Relaxed surfaces of SrSnTe2 (Fd-3m)

Miller indices refer to the conventional cell with roughly a = 13.0 Å. A slab's termination, or an adsorbate's site, needn't be the most stable one. Unless it was free, the lattice is the bulk crystal's, which may come from another functional.

A (100) slab (8 Sn, 8 Sr and 16 Te atoms), relaxed in r2SCAN:
32
Lattice="9.2974 0 0 0 9.2974 0 0 0 25.3607" pbc="T T F"
Te 0.068 0 7.703
Te 4.581 0 7.703
Sr 6.973 2.313 7.806
Te 0.016 4.649 7.789
Te 4.632 4.649 7.789
Sr 6.973 6.985 7.806
Sn 2.324 2.256 7.96
Sn 2.324 7.042 7.96
Sn 4.781 4.649 10.797
Sn 9.165 4.649 10.797
Te 2.324 2.356 10.934
Te 2.324 6.941 10.934
Sr 4.669 0 10.993
Sr 9.277 0 10.993
Te 6.973 2.409 11.042
Te 6.973 6.889 11.042
Te 4.733 4.649 14.318
Te 9.213 4.649 14.318
Te 4.681 0 14.427
Te 9.265 0 14.427
Sr 2.324 2.345 14.367
Sr 2.324 6.952 14.367
Sn 6.973 2.457 14.564
Sn 6.973 6.841 14.564
Sn 0.069 0 17.401
Sn 4.58 0 17.401
Te 6.973 2.308 17.571
Sr 0.012 4.649 17.554
Sr 4.637 4.649 17.554
Te 6.973 6.989 17.571
Te 2.324 2.257 17.658
Te 2.324 7.041 17.658

A (110) slab (12 Sn, 12 Sr and 24 Te atoms), relaxed in r2SCAN:
48
Lattice="9.2974 0 0 0 13.1485 0 0 0 29.3461" pbc="T T F"
Te 0.026 3.322 7.738
Te 9.271 9.827 7.738
Sr 0 6.574 7.94
Sn 0 0 8.017
Te 7.044 0.009 9.884
Sn 2 3.403 9.948
Sn 7.297 9.745 9.948
Te 2.254 13.139 9.884
Sr 7.044 3.307 10.052
Te 2.311 6.526 10.13
Te 6.986 6.623 10.13
Sr 2.254 9.841 10.052
Sn 0 6.574 12.198
Sr 0 0 12.304
Sr 4.649 0 12.264
Te 0.141 3.338 12.281
Te 9.156 9.81 12.281
Te 4.683 3.338 12.386
Te 4.615 9.81 12.386
Sn 4.649 6.574 12.496
Te 2.369 0.052 14.674
Sn 2.598 3.287 14.673
Sr 7.026 3.287 14.673
Te 2.369 6.522 14.672
Te 6.928 6.626 14.672
Sr 2.271 9.861 14.673
Sn 6.699 9.861 14.673
Te 6.928 13.097 14.674
Sn 4.649 0 16.85
Te 4.683 3.236 16.96
Sr 0 6.574 17.042
Te 4.615 9.913 16.96
Sn 0 0 17.148
Te 0.141 3.236 17.065
Sr 4.649 6.574 17.082
Te 9.156 9.912 17.065
Te 2.311 0.049 19.216
Te 6.986 13.1 19.216
Sr 7.044 3.267 19.294
Sr 2.254 9.882 19.294
Sn 2 3.171 19.398
Sn 7.297 9.977 19.398
Te 2.254 6.583 19.462
Te 7.044 6.565 19.462
Sn 0 6.574 21.329
Sr 0 0 21.406
Te 0.026 3.253 21.608
Te 9.271 9.896 21.608

A (210) slab (16 Sn, 16 Sr and 32 Te atoms), relaxed in r2SCAN:
64
Lattice="13.1485 0 0 -6.5742 14.7004 0 0 0 25.8236" pbc="T T F"
Te 6.615 1.492 7.749
Te 3.312 8.823 7.726
Te 0.175 1.429 7.8
Te -3.309 8.951 7.79
Sr 6.571 9.009 7.891
Sr 3.383 1.518 7.975
Sn 9.577 1.644 8.047
Sn -0.006 8.942 8.087
Sn 0.207 4.032 9.218
Te 3.237 4.455 9.214
Te -0.022 11.653 9.2
Sr 3.285 11.709 9.223
Te 9.803 4.295 9.271
Sn -3.334 11.453 9.347
Te 6.616 11.842 9.321
Sr 6.528 4.314 9.364
Sn 3.377 7.511 10.401
Sn 0.189 0.105 10.47
Te 9.846 0.083 10.571
Te -0.002 7.416 10.599
Te 6.491 7.374 10.618
Sr 9.822 7.356 10.626
Sr -0.027 14.684 10.693
Te 3.249 0.014 10.801
Te -0.019 2.971 12.035
Sn 6.432 10.413 12.027
Sn 9.74 2.999 12.105
Te 3.376 10.255 12.101
Te -3.298 10.357 12.143
Sr 3.3 2.984 12.21
Sr 0.051 10.266 12.212
Te 6.627 2.952 12.285
Te 6.629 13.22 13.54
Sr 0.051 5.906 13.612
Sr 3.301 13.185 13.615
Te 9.854 5.814 13.679
Te 3.375 5.915 13.72
Sn -3.409 13.173 13.721
Sn 6.433 5.76 13.795
Te -0.019 13.199 13.791
Te 9.821 1.456 15.021
Sr -0.028 1.486 15.133
Sr -3.327 8.817 15.196
Te -0.003 8.757 15.225
Te 6.491 8.794 15.202
Te 3.273 1.388 15.255
Sn 6.761 1.363 15.355
Sn 3.374 8.66 15.422
Te 6.616 4.329 16.501
Sn 9.813 4.718 16.474
Sr 6.527 11.854 16.46
Te -0.028 4.518 16.622
Sr 3.283 4.463 16.599
Te 3.236 11.711 16.612
Te -3.347 11.878 16.556
Sn 0.203 12.136 16.608
Sn -0.016 7.229 17.736
Sn -3.575 14.528 17.78
Sr 3.381 14.651 17.845
Sr 6.569 7.161 17.932
Te 6.748 0.038 18.025
Te 9.84 7.22 18.032
Te 3.31 7.348 18.097
Te -6.538 14.676 18.076
